Relaxed surfaces of Sr6Ga3O (Cmc21)

Miller indices refer to the conventional cell with roughly a = 11.4 Å, b = 16.8 Å, c = 7.5 Å. A slab's termination, or an adsorbate's site, needn't be the most stable one. Unless it was free, the lattice is the bulk crystal's, which may come from another functional.

A (311) slab (48 Ga, 16 O and 96 Sr atoms), relaxed in r2SCAN with the first 62 atoms held:
160
Lattice="17.911 0 0 8.1849 23.6224 0 0 0 28.2575" pbc="T T F"
Sr 0.945 2.573 11.814
Sr 5.037 14.384 11.814
Ga 13.258 1.07 12.053
Ga 17.351 12.881 12.053
Sr 6.995 10.835 12.215
Sr 11.087 22.646 12.215
Sr 14.263 4.261 12.351
Ga 10.988 5.695 12.383
Sr 17.645 7.006 12.415
Sr 3.324 8.731 12.386
Sr 18.356 16.072 12.351
Ga 15.08 17.506 12.383
Sr 21.737 18.817 12.415
Sr 7.416 20.542 12.386
Sr 10.451 2.445 12.5
Sr 14.544 14.256 12.5
Sr 6.988 0.426 12.559
Sr 11.08 12.237 12.559
Sr 7.272 4.343 12.834
Sr 11.365 16.154 12.834
Sr 12.654 8.53 13.167
Sr 16.746 20.341 13.167
Ga 6.256 7.538 13.296
Ga 10.348 19.349 13.296
O 8.287 2.216 13.355
O 12.379 14.027 13.355
Ga 4.056 2.211 13.453
O 19.672 7.425 13.536
Ga 8.148 14.022 13.453
O 23.765 19.236 13.536
Sr 16.055 0.822 13.581
Sr 20.148 12.633 13.581
Sr 2.97 5.378 13.952
Sr 7.063 17.189 13.952
Ga 15.692 8.979 14.305
Ga 19.784 20.79 14.305
Ga 17.216 4.047 14.376
Ga 21.308 15.858 14.376
Sr 9.324 7.756 14.698
Sr 13.417 19.568 14.698
Sr 12.718 0.045 15.116
Sr 16.81 11.857 15.116
Ga 11.213 10.354 15.355
Ga 15.305 22.165 15.355
Sr 18.767 8.307 15.518
Sr 22.86 20.118 15.518
Sr 8.125 1.733 15.654
Ga 4.849 3.167 15.686
Sr 11.507 4.479 15.718
Sr 15.097 6.203 15.688
Sr 12.218 13.545 15.654
Ga 8.942 14.979 15.686
Sr 15.599 16.29 15.718
Sr 19.189 18.015 15.688
Sr 8.406 11.728 15.803
Sr 12.498 23.54 15.803
Sr 4.942 9.71 15.862
Sr 9.034 21.521 15.862
Sr 1.134 1.816 16.137
Sr 5.227 13.627 16.137
Sr 6.516 6.002 16.47
Sr 10.608 17.814 16.47
Ga 5.234 2.778 7.82
Ga 9.327 14.589 7.82
Sr 1.595 2.142 8.146
Sr 3.592 6.153 8.113
Sr 5.688 13.953 8.146
Sr 7.684 17.964 8.113
Sr 7.37 5.188 8.43
Ga 11.446 9.377 8.437
Sr 11.462 16.999 8.43
Ga 15.538 21.188 8.437
Sr 8.449 1.417 8.819
Sr 9.049 11.411 8.806
Sr 12.541 13.228 8.819
Sr 13.141 23.223 8.806
Sr 16.232 5.06 8.936
Sr 20.325 16.871 8.936
Sr 5.781 9.401 9.107
Sr 9.873 21.212 9.107
Sr 12.774 2.908 9.34
Sr 16.867 14.719 9.34
Ga 18.816 7.572 9.496
Ga 22.909 19.383 9.496
Sr 12.665 6.642 9.717
Sr 19.226 11.067 9.704
Sr 16.757 18.453 9.717
Sr 23.319 22.878 9.704
O 14.148 4.759 9.908
Ga 19.205 5.122 9.927
O 18.241 16.571 9.908
Ga 23.298 16.933 9.927
O 7.792 9.979 10.142
O 11.885 21.79 10.142
Ga 9.975 4.653 10.246
Ga 14.067 16.465 10.246
Ga 12.422 10.344 10.349
Ga 16.514 22.156 10.349
Sr 4.362 3.567 10.613
Ga 4.2 11.691 10.629
Sr 8.454 15.379 10.613
Ga 8.292 23.502 10.629
Sr 9.042 8.017 10.713
Sr 13.135 19.829 10.713
Ga 5.695 6.655 11.008
Ga 9.788 18.466 11.008
Sr 15.543 10.336 11.276
Sr 19.635 22.148 11.276
Ga 19.861 11.357 16.512
Ga 23.953 23.169 16.512
O 6.245 11.499 16.645
O 10.337 23.31 16.645
Ga 17.988 4.937 16.704
Sr 14.025 10.054 16.697
Ga 22.081 16.748 16.704
Sr 18.118 21.866 16.697
O 13.547 4.868 16.813
O 17.64 16.68 16.813
Sr 14.804 2.852 17.098
Sr 18.897 14.663 17.098
Ga 10.991 1.505 17.353
Ga 15.083 13.317 17.353
Ga 9.487 6.357 17.674
Ga 13.579 18.168 17.674
Sr 3.095 5.115 18.06
Sr 7.187 16.926 18.06
Sr 10.735 9.157 18.336
Sr 14.827 20.968 18.336
Ga 4.782 7.805 18.398
Ga 8.874 19.617 18.398
Ga 16.8 0.383 18.515
Ga 20.893 12.194 18.515
Sr 12.841 5.665 18.916
Sr 6.086 11.193 18.935
Sr 16.933 17.476 18.916
Sr 10.178 23.004 18.935
Sr 5.703 1.96 19.131
Sr 17.524 11.215 19.063
Sr 9.796 13.772 19.131
Sr 21.617 23.027 19.063
Ga 12.119 2.404 19.241
Ga 16.211 14.215 19.241
Sr 16.888 7.4 19.332
Sr 20.98 19.211 19.332
Sr 9.177 3.714 19.363
Sr 13.269 15.525 19.363
Ga 13.849 8.736 19.503
Ga 17.942 20.548 19.503
Sr 17.83 3.156 19.733
O 18.232 9.15 19.735
Sr 21.922 14.968 19.733
O 22.325 20.961 19.735
O 7.833 1.91 19.812
O 11.925 13.721 19.812
Sr 7.372 7.41 19.917
Sr 20.465 9.25 19.95
Sr 11.464 19.222 19.917
Sr 24.558 21.061 19.95
Sr 9.31 0.2 20.096
Sr 13.402 12.011 20.096

A (130) slab (24 Ga, 8 O and 48 Sr atoms, net moment 0.9 μB), relaxed in r2SCAN with the first 40 atoms held:
80
Lattice="7.4141 0 0 0 18.9606 0 0 0 34.3612" pbc="T T F"
Sr 5.15 17.912 12.67
Sr 1.443 15.635 12.899
Sr 5.284 14.134 13.818
Ga 6.936 1.515 13.901
Ga 7.375 9.226 13.851
Sr 3.71 7.876 13.981
Sr 1.678 3.978 14.075
O 0.121 14.391 14.398
Sr 1.452 12.455 14.469
Sr 5.39 4.222 14.588
Ga 7.387 6.924 14.961
Ga 3.68 16.413 15.578
Sr 1.683 0.155 15.951
O 3.828 8.947 16.141
Sr 5.159 10.883 16.07
Sr 5.385 0.399 16.464
Ga 3.229 2.862 16.638
Sr 0.003 15.461 16.558
Sr 1.577 9.203 16.721
Ga 3.668 14.111 16.688
Sr 5.15 7.702 17.64
Sr 1.443 5.426 17.869
Sr 5.284 3.925 18.788
Ga 7.375 17.977 18.821
Ga 6.936 10.266 18.871
Sr 1.678 12.729 19.045
Sr 3.71 16.627 18.951
Sr 1.452 2.245 19.439
O 0.121 4.181 19.368
Sr 5.39 12.973 19.558
Ga 7.387 15.676 19.931
Ga 3.68 6.203 20.548
Sr 1.683 8.906 20.921
Sr 5.159 0.673 21.04
O 3.828 17.698 21.111
Sr 5.385 9.15 21.434
Sr 0.003 5.252 21.528
Ga 3.229 11.613 21.608
Ga 3.668 3.902 21.658
Sr 1.577 17.954 21.691
Sr 4.315 10.012 8.039
Sr 0.829 7.864 8.219
Sr 5.064 5.723 8.477
Ga 7.261 11.073 8.77
Sr 1.72 13.796 9.008
Sr 3.82 17.989 9.113
O 7.268 5.959 9.237
Ga 7.121 0.028 9.263
Sr 1.372 4.189 9.443
Sr 5.565 13.99 9.625
Ga 0.019 16.713 9.988
Ga 3.508 7.666 10.547
O 3.837 0.169 11.111
Sr 5.113 2.216 11.072
Sr 1.736 10.327 11.203
Ga 3.715 5.356 11.634
Sr 6.989 6.717 11.602
Sr 5.496 10.585 11.582
Ga 3.29 13.04 11.635
Sr 1.602 0.599 11.715
Sr 5.125 16.398 22.585
Sr 1.549 13.914 22.968
Sr 5.618 12.479 23.718
Sr 3.452 6.638 23.894
Ga 7.19 7.763 23.874
Ga 6.762 0.046 24.108
Sr 1.769 2.43 24.053
Ga 4.273 0.185 24.432
Sr 1.807 10.442 24.522
O 0.418 12.498 24.498
Sr 5.47 3.089 24.553
Ga 0.195 5.451 24.739
Ga 3.62 14.734 25.431
O 3.094 8.394 25.569
Sr 1.833 17.54 25.654
Sr 5.104 9.334 26.145
Ga 3.92 12.521 26.375
Sr 5.559 17.029 26.49
Sr 0.582 13.344 26.612
Sr 1.411 7.529 26.828

A (001) slab (24 Ga, 8 O and 48 Sr atoms), relaxed in r2SCAN with the first 30 atoms held:
80
Lattice="10.0462 0 0 2.7521 18.7598 0 0 0 30.1034" pbc="T T F"
Ga 4.456 3.825 13.06
Ga 10.855 13.205 13.06
Ga 9.271 2.067 13.499
Sr 7.498 8.629 13.541
Ga 4.192 9.331 13.51
Ga 5.624 11.447 13.499
Sr 3.851 18.009 13.541
Ga 10.592 18.711 13.51
O 9.48 7.257 13.658
O 5.833 16.637 13.658
Sr 9.129 5.351 14.989
Sr 11.144 8.27 14.98
Sr 5.482 14.731 14.989
Sr 7.496 17.65 14.98
Sr 6.428 2.461 15.114
Sr 2.781 11.841 15.114
Sr 2.23 2.777 15.221
Sr 4.641 6.287 15.216
Sr 8.629 12.157 15.221
Sr 11.04 15.667 15.216
Ga 1.943 5.555 16.767
Ga 8.342 14.935 16.767
Ga 2.207 0.049 17.217
Sr 8.947 0.751 17.248
Ga 7.174 7.313 17.206
Ga 8.606 9.429 17.217
Sr 5.3 10.131 17.248
Ga 3.527 16.693 17.206
O 6.965 2.123 17.365
O 3.318 11.503 17.365
Sr 2.132 2.026 7.844
Sr 6.482 2.394 7.783
Sr 5.304 6.601 7.835
Sr 8.531 11.406 7.844
Sr 2.835 11.773 7.783
Sr 11.703 15.981 7.835
Ga 4.084 4.063 9.359
Ga 10.483 13.442 9.359
O 7.005 2.069 9.944
O 3.358 11.449 9.944
Ga 2.088 0.061 10.334
Ga 7.115 7.408 10.308
Ga 8.488 9.441 10.334
Ga 3.468 16.788 10.308
Sr 8.907 0.759 10.401
Sr 5.26 10.139 10.401
Sr 7.154 4.128 11.137
Sr 3.507 13.508 11.137
Sr 5.157 1.19 11.172
Sr 11.556 10.569 11.172
Sr 10.071 6.86 11.437
Sr 6.423 16.24 11.437
Sr 1.808 3.095 11.491
Sr 4.171 6.553 11.481
Sr 8.207 12.475 11.491
Sr 10.57 15.933 11.481
Sr 5.264 1.05 18.518
Sr 7.309 4.093 18.523
Sr 1.617 10.43 18.518
Sr 3.662 13.473 18.523
Sr 10.012 6.902 18.831
Sr 6.365 16.282 18.831
Sr 1.773 3.141 19.13
Sr 8.172 12.521 19.13
Sr 4.135 6.572 19.152
Sr 10.534 15.952 19.152
Sr 7.376 8.712 20.469
Sr 3.729 18.092 20.469
Ga 7.692 0.061 20.646
Ga 9.113 2.187 20.634
Ga 4.045 9.441 20.646
Ga 5.466 11.567 20.634
Ga 6.602 2.339 21.194
O 9.33 7.385 21.165
Ga 2.955 11.719 21.194
O 5.683 16.765 21.165
Sr 8.872 5.252 22.046
Sr 5.225 14.632 22.046
Sr 11.199 8.473 22.067
Sr 7.552 17.853 22.067

A (150) slab (24 Ga, 8 O and 48 Sr atoms), relaxed in r2SCAN with the first 32 atoms held:
80
Lattice="7.4141 0 0 0 29.56 0 0 0 27.8955" pbc="T T F"
Sr 1.577 20.562 11.77
Ga 3.668 13.319 11.858
Sr 3.71 2.761 12.038
Sr 5.385 6.456 12.034
Ga 7.387 1.398 12.123
Sr 1.452 24.483 12.29
Sr 5.159 22.243 12.418
Ga 3.68 15.769 12.585
Sr 1.678 10.711 12.673
Sr 0.003 14.405 12.67
Ga 7.375 3.847 12.849
Sr 5.284 26.165 12.937
Sr 5.39 10.547 13.217
Sr 1.443 27.893 13.267
O 0.121 25.964 13.539
Ga 3.229 8.161 13.82
Ga 6.936 19.904 14.076
O 3.828 2.101 14.356
Sr 5.15 0.172 14.628
Sr 1.683 17.518 14.678
Sr 1.577 1.9 14.958
Ga 3.668 24.217 15.046
Sr 3.71 13.659 15.225
Sr 5.385 17.354 15.222
Ga 7.387 12.296 15.31
Sr 1.452 5.821 15.478
Sr 5.159 3.581 15.605
Ga 3.68 26.667 15.773
Sr 1.678 21.609 15.861
Sr 0.003 25.304 15.858
Ga 7.375 14.746 16.037
Sr 5.284 7.503 16.125
O 3.975 8.964 8.006
Sr 5.449 7.288 8.149
Sr 1.91 8.162 8.063
Sr 1.734 24.416 8.343
Ga 3.892 2.675 8.873
Sr 4.085 20.972 8.931
Sr 5.468 25.06 9.037
Sr 4.543 10.718 9.338
Ga 7.271 19.78 9.259
Sr 1.848 0.084 9.46
Ga 3.531 4.994 9.463
Sr 0.993 12.799 9.489
Sr 7.28 3.598 9.605
Sr 5.202 15.079 9.586
Ga 7.176 22.231 9.648
Sr 1.396 16.75 10.076
Ga 0.518 26.833 10.055
Sr 5.52 29.111 10.072
O 0.03 14.819 10.204
Ga 7.32 9.368 10.352
Ga 3.038 26.761 10.356
O 3.864 20.637 11.21
Sr 1.628 6.69 11.56
Sr 5.127 18.676 11.615
Sr 1.419 9.389 16.28
Sr 5.335 21.374 16.336
O 0.157 7.428 16.686
Ga 6.745 1.303 17.54
Ga 3.612 18.696 17.544
O 3.737 13.246 17.692
Ga 4.226 1.232 17.84
Sr 5.103 11.314 17.819
Sr 1.813 28.513 17.824
Ga 3.47 5.833 18.248
Sr 1.495 12.985 18.309
Sr 3.573 24.467 18.291
Sr 4.7 15.266 18.407
Ga 7.238 23.072 18.432
Sr 5.555 27.98 18.435
Ga 3.564 8.284 18.636
Sr 0.835 17.346 18.557
Sr 1.761 3.005 18.858
Sr 0.377 7.093 18.964
Ga 0.186 25.39 19.023
Sr 5.442 3.648 19.553
Sr 1.74 20.776 19.746
Sr 5.616 19.9 19.834
O 0.267 19.101 19.889

A (150) slab (24 Ga, 8 O and 48 Sr atoms), relaxed in r2SCAN with the first 32 atoms held:
80
Lattice="7.4141 0 0 0 29.56 0 0 0 27.8955" pbc="T T F"
Sr 1.577 20.562 11.77
Ga 3.668 13.319 11.858
Sr 3.71 2.761 12.038
Sr 5.385 6.456 12.034
Ga 7.387 1.398 12.123
Sr 1.452 24.483 12.29
Sr 5.159 22.243 12.418
Ga 3.68 15.769 12.585
Sr 1.678 10.711 12.673
Sr 0.003 14.405 12.67
Ga 7.375 3.847 12.849
Sr 5.284 26.165 12.937
Sr 5.39 10.547 13.217
Sr 1.443 27.893 13.267
O 0.121 25.964 13.539
Ga 3.229 8.161 13.82
Ga 6.936 19.904 14.076
O 3.828 2.101 14.356
Sr 5.15 0.172 14.628
Sr 1.683 17.518 14.678
Sr 1.577 1.9 14.958
Ga 3.668 24.217 15.046
Sr 3.71 13.659 15.225
Sr 5.385 17.354 15.222
Ga 7.387 12.296 15.31
Sr 1.452 5.821 15.478
Sr 5.159 3.581 15.605
Ga 3.68 26.667 15.773
Sr 1.678 21.609 15.861
Sr 0.003 25.304 15.858
Ga 7.375 14.746 16.037
Sr 5.284 7.503 16.125
O 3.958 8.955 8.005
Sr 5.426 7.274 8.147
Sr 1.891 8.157 8.057
Sr 1.737 24.411 8.363
Ga 3.912 2.678 8.869
Sr 4.076 20.881 8.908
Sr 5.492 25.048 9.042
Ga 7.297 19.704 9.241
Sr 4.534 10.709 9.332
Sr 1.866 0.067 9.514
Ga 3.502 4.99 9.454
Sr 0.979 12.778 9.489
Sr 7.304 3.598 9.602
Sr 5.217 15.091 9.585
Ga 7.153 22.156 9.551
Ga 0.525 26.822 10.04
Sr 1.424 16.724 10.085
Sr 5.537 29.104 10.073
O 0.038 14.808 10.206
Ga 7.309 9.362 10.355
Ga 3.055 26.718 10.364
O 3.866 20.63 11.191
Sr 1.626 6.701 11.561
Sr 5.14 18.671 11.63
Sr 1.433 9.394 16.266
Sr 5.333 21.365 16.335
O 0.159 7.435 16.704
Ga 6.761 1.347 17.531
Ga 3.604 18.7 17.542
O 3.745 13.257 17.689
Sr 5.132 11.341 17.81
Sr 1.828 28.522 17.823
Ga 4.232 1.243 17.855
Ga 3.445 5.909 18.344
Sr 1.511 12.974 18.311
Sr 3.594 24.466 18.294
Sr 4.686 15.287 18.407
Ga 7.213 23.074 18.442
Sr 5.572 27.998 18.382
Sr 0.827 17.354 18.561
Ga 3.591 8.361 18.654
Sr 1.784 3.017 18.854
Sr 0.368 7.184 18.988
Ga 0.202 25.387 19.026
Sr 5.443 3.654 19.533
Sr 1.723 20.786 19.747
Sr 5.6 19.908 19.839
O 0.252 19.108 19.889

A (331) slab (48 Ga, 16 O and 96 Sr atoms), relaxed in r2SCAN with the first 84 atoms held:
160
Lattice="20.1279 0 0 3.6406 24.1329 0 0 0 30.2169" pbc="T T F"
O 3.095 14.593 12.047
O 13.159 14.593 12.047
Ga 2.207 10.204 12.509
Ga 12.271 10.204 12.509
Ga 9.31 6.003 12.962
Ga 19.374 6.003 12.962
Sr 1.78 3.771 13.119
Sr 11.844 3.771 13.119
Sr 8.966 9.961 13.194
Sr 19.03 9.961 13.194
Sr 11.162 13.961 13.245
Sr 21.226 13.961 13.245
Sr 4.744 15.425 13.501
Sr 14.808 15.425 13.501
Ga 10.818 17.863 13.453
Ga 20.882 17.863 13.453
Sr 7.818 19.701 13.483
Sr 17.882 19.701 13.483
Sr 3.605 19.499 13.702
Sr 13.669 19.499 13.702
Sr 12.817 23.389 13.669
Sr 22.881 23.389 13.669
Sr 7.311 3.187 13.887
Sr 17.375 3.187 13.887
Ga 7.856 13.642 13.897
Ga 17.92 13.642 13.897
Sr 6.459 7.324 13.958
Sr 16.523 7.324 13.958
Sr 5.32 11.167 14.061
Sr 15.384 11.167 14.061
Sr 2.246 7.309 14.255
Sr 12.31 7.309 14.255
Ga 4.473 4.909 14.4
Ga 14.537 4.909 14.4
Ga 1.95 0.827 14.542
Ga 12.014 0.827 14.542
O 6.969 9.545 14.483
O 17.032 9.545 14.483
Sr 8.284 23.248 14.624
Sr 18.348 23.248 14.624
O 13.159 21.427 14.923
O 23.223 21.427 14.923
Ga 12.271 17.037 15.386
Ga 22.335 17.037 15.386
Ga 9.31 12.837 15.839
Ga 19.374 12.837 15.839
Sr 1.78 10.605 15.995
Sr 11.844 10.605 15.995
Sr 8.966 16.794 16.07
Sr 19.03 16.794 16.07
Sr 11.162 20.795 16.122
Sr 21.226 20.795 16.122
Ga 7.178 0.564 16.33
Ga 17.241 0.564 16.33
Sr 4.178 2.401 16.36
Sr 14.242 2.401 16.36
Sr 4.744 22.259 16.378
Sr 14.808 22.259 16.378
Sr 9.177 6.09 16.545
Sr 19.241 6.09 16.545
Sr 10.028 2.199 16.578
Sr 20.092 2.199 16.578
Sr 7.311 10.02 16.764
Sr 17.375 10.02 16.764
Sr 6.459 14.157 16.835
Sr 16.523 14.157 16.835
Ga 7.856 20.475 16.774
Ga 17.92 20.475 16.774
Sr 5.32 18.001 16.938
Sr 15.384 18.001 16.938
Sr 2.246 14.143 17.132
Sr 12.31 14.143 17.132
Ga 4.473 11.742 17.276
Ga 14.537 11.742 17.276
Ga 1.95 7.66 17.419
Ga 12.014 7.66 17.419
O 6.969 16.379 17.36
O 17.032 16.379 17.36
Sr 4.644 5.949 17.501
Sr 14.708 5.949 17.501
O 9.519 4.127 17.8
O 19.583 4.127 17.8
Ga 12.271 23.871 18.262
Ga 22.335 23.871 18.262
Sr 3.454 5.877 7.845
Sr 13.518 5.877 7.845
Sr 2.743 9.795 7.979
Sr 12.807 9.795 7.979
Sr 8.277 9.184 8.729
Sr 18.341 9.183 8.729
Ga 5.693 11.127 8.955
Ga 15.757 11.127 8.955
Ga 3.88 2.765 9.061
Ga 13.944 2.765 9.061
O 3.154 7.778 9.082
O 13.218 7.778 9.082
Ga 1.964 3.971 9.906
Ga 12.028 3.971 9.906
Sr 8.748 3.979 10.339
Sr 18.813 3.978 10.339
Sr 5.676 20.768 10.372
Sr 15.74 20.768 10.372
Sr 1.201 7.307 10.511
Sr 11.265 7.307 10.511
Ga 10.807 10.732 10.546
Ga 20.871 10.731 10.546
Sr 8.048 12.685 10.476
Sr 18.112 12.685 10.476
Sr 1.794 0.765 10.563
Sr 11.858 0.765 10.563
Sr 4.801 8.652 10.624
Sr 14.865 8.652 10.624
Sr 3.45 12.754 10.625
Sr 13.514 12.754 10.625
Sr 6.036 0.985 10.829
Sr 16.099 0.985 10.829
Sr 2.667 16.687 10.998
Sr 12.731 16.687 10.998
Ga 7.909 7.053 11.123
Ga 17.973 7.053 11.123
Sr 5.25 4.675 11.274
Sr 15.314 4.675 11.274
O 6.915 2.978 11.532
O 16.979 2.978 11.532
Ga 5.633 17.998 11.749
Ga 15.697 17.998 11.749
Sr 8.331 16.431 11.792
Sr 18.395 16.431 11.792
Ga 5.816 22.736 12.873
Ga 15.88 22.736 12.873
Sr 8.406 23.343 18.438
Sr 18.47 23.343 18.438
Ga 9.177 19.586 18.684
Ga 19.241 19.586 18.684
Sr 11.955 17.953 18.793
Sr 22.019 17.953 18.793
Sr 7.659 2.882 18.892
Sr 17.723 2.882 18.892
Ga 3.75 20.644 18.922
Ga 13.814 20.644 18.922
Ga 2.623 2.058 19.184
Ga 12.686 2.058 19.184
Sr 1.244 4.863 19.178
Sr 11.308 4.863 19.178
Sr 3.522 9.62 19.294
Sr 13.586 9.62 19.294
Sr 7.812 16.752 19.483
Sr 17.876 16.752 19.483
Ga 4.562 3.348 19.566
Ga 14.625 3.348 19.566
Sr 4.686 23.718 20.184
Sr 14.751 23.718 20.184
Sr 6.669 20.694 20.371
Sr 16.734 20.694 20.371
Sr 11.244 21.52 20.455
Sr 21.308 21.52 20.455
O 7.002 23.048 20.467
O 17.066 23.048 20.467
Sr 4.434 0.586 21.634
Sr 14.498 0.586 21.634

A (221) slab (36 Ga, 12 O and 72 Sr atoms), relaxed in r2SCAN with the first 44 atoms held:
120
Lattice="17.911 0 0 -4.0912 19.7077 0 0 0 27.0213" pbc="T T F"
Ga 4.056 5.148 11.404
Ga 2.01 15.002 11.404
Ga -0.695 7.186 11.659
Ga -2.741 17.04 11.659
Sr 16.055 3.882 11.99
Sr 14.01 13.736 11.99
Sr 15.097 9.658 12.172
Sr 13.051 19.512 12.172
Sr 11.507 8.043 12.777
Sr 9.461 17.897 12.777
Sr 6.516 9.731 12.976
Sr 4.47 19.584 12.976
Ga 4.849 6.797 13.187
Ga 2.804 16.651 13.187
Ga 0.118 8.839 13.429
Ga -1.928 18.693 13.429
Sr 8.125 5.435 13.638
Sr 6.08 15.289 13.638
Sr 12.718 3.665 13.697
O 13.534 8.813 13.693
Sr 10.672 13.518 13.697
O 11.489 18.667 13.693
Ga 11.599 0.681 13.897
Ga 9.553 10.535 13.897
Sr 1.134 5.674 14.065
Sr -0.911 15.528 14.065
Ga 7.12 2.329 14.426
Sr 4.313 3.774 14.386
Ga 5.075 12.183 14.426
Sr 2.268 13.628 14.386
Sr 3.186 9.515 14.677
Sr 1.14 19.369 14.677
Sr 14.743 7.024 14.772
Sr 12.698 16.878 14.772
Sr 0.849 1.892 15.119
Sr -1.196 11.746 15.119
Sr 14.675 0.455 15.265
O 2.149 3.845 15.269
Sr 12.629 10.309 15.265
O 0.103 13.699 15.269
Ga 15.829 3.874 15.363
Ga 13.783 13.727 15.363
Ga 11.078 5.912 15.617
Ga 9.032 15.766 15.617
Sr 5.267 0.998 8.036
Sr 3.221 10.852 8.036
Sr 4.434 5.393 8.086
Sr 2.388 15.247 8.086
Ga 5.326 8.475 8.306
Ga 3.28 18.329 8.306
Sr 14.974 1.324 8.946
Sr 12.928 11.178 8.946
Sr -0.359 9.239 8.971
Sr -2.404 19.093 8.971
O 3.759 0.247 9.598
Ga 11.379 8.217 9.613
O 1.713 10.101 9.598
Ga 9.333 18.071 9.613
Sr 0.855 5.038 9.702
Sr 14.2 6.472 9.678
Sr -1.191 14.892 9.702
Sr 12.155 16.326 9.678
Ga 8.063 0.387 9.758
Ga 6.017 10.241 9.758
Ga -0.036 2.028 9.985
Ga -2.081 11.882 9.985
Sr 10.35 5.007 10.054
Sr 8.304 14.861 10.054
Sr 7.185 7.005 10.435
Sr 5.139 16.859 10.435
Sr 11.375 0.867 10.529
Ga 13.196 3.55 10.501
Sr 9.33 10.721 10.529
Ga 11.151 13.403 10.501
Sr 2.923 8.35 10.837
Sr 0.878 18.204 10.837
Sr 2.967 1.857 11.182
Sr 6.991 3.171 11.161
Sr 0.921 11.711 11.182
Sr 4.946 13.025 11.161
O 8.352 5.113 11.273
O 6.306 14.967 11.273
Sr 9.878 2.562 15.837
Sr 7.832 12.416 15.837
Sr 8.937 8.601 16.344
Sr 6.892 18.455 16.344
Sr 5.661 6.603 16.612
Sr 3.615 16.456 16.612
Ga 16.656 5.528 17.009
Ga 14.61 15.382 17.009
Sr 0.454 8.388 17.097
Sr -1.592 18.242 17.097
Ga 11.9 7.572 17.324
Ga 9.854 17.426 17.324
Sr 2.037 4.294 17.55
Sr -0.008 14.148 17.55
Sr 6.491 1.947 17.686
Sr 4.445 11.801 17.686
Sr 13.126 4.297 17.751
Sr 11.081 14.151 17.751
O 7.567 7.281 17.869
Ga 3.604 8.629 17.852
O 5.521 17.135 17.869
Ga 1.559 18.483 17.852
Ga 0.778 0.939 18.195
Ga -1.268 10.793 18.195
Sr 9.162 5.588 18.398
Sr 7.117 15.442 18.398
Sr 14.826 8.12 18.666
Sr 12.781 17.974 18.666
Sr 16.308 2.843 18.793
Sr 14.262 12.697 18.793
Ga 9.765 2.08 18.874
O 14.085 2.555 18.922
Ga 7.719 11.934 18.874
O 12.039 12.409 18.922
Sr 12.823 0.751 19.228
Sr 10.777 10.605 19.228
Sr 6.621 8.851 19.34
Sr 4.575 18.705 19.34
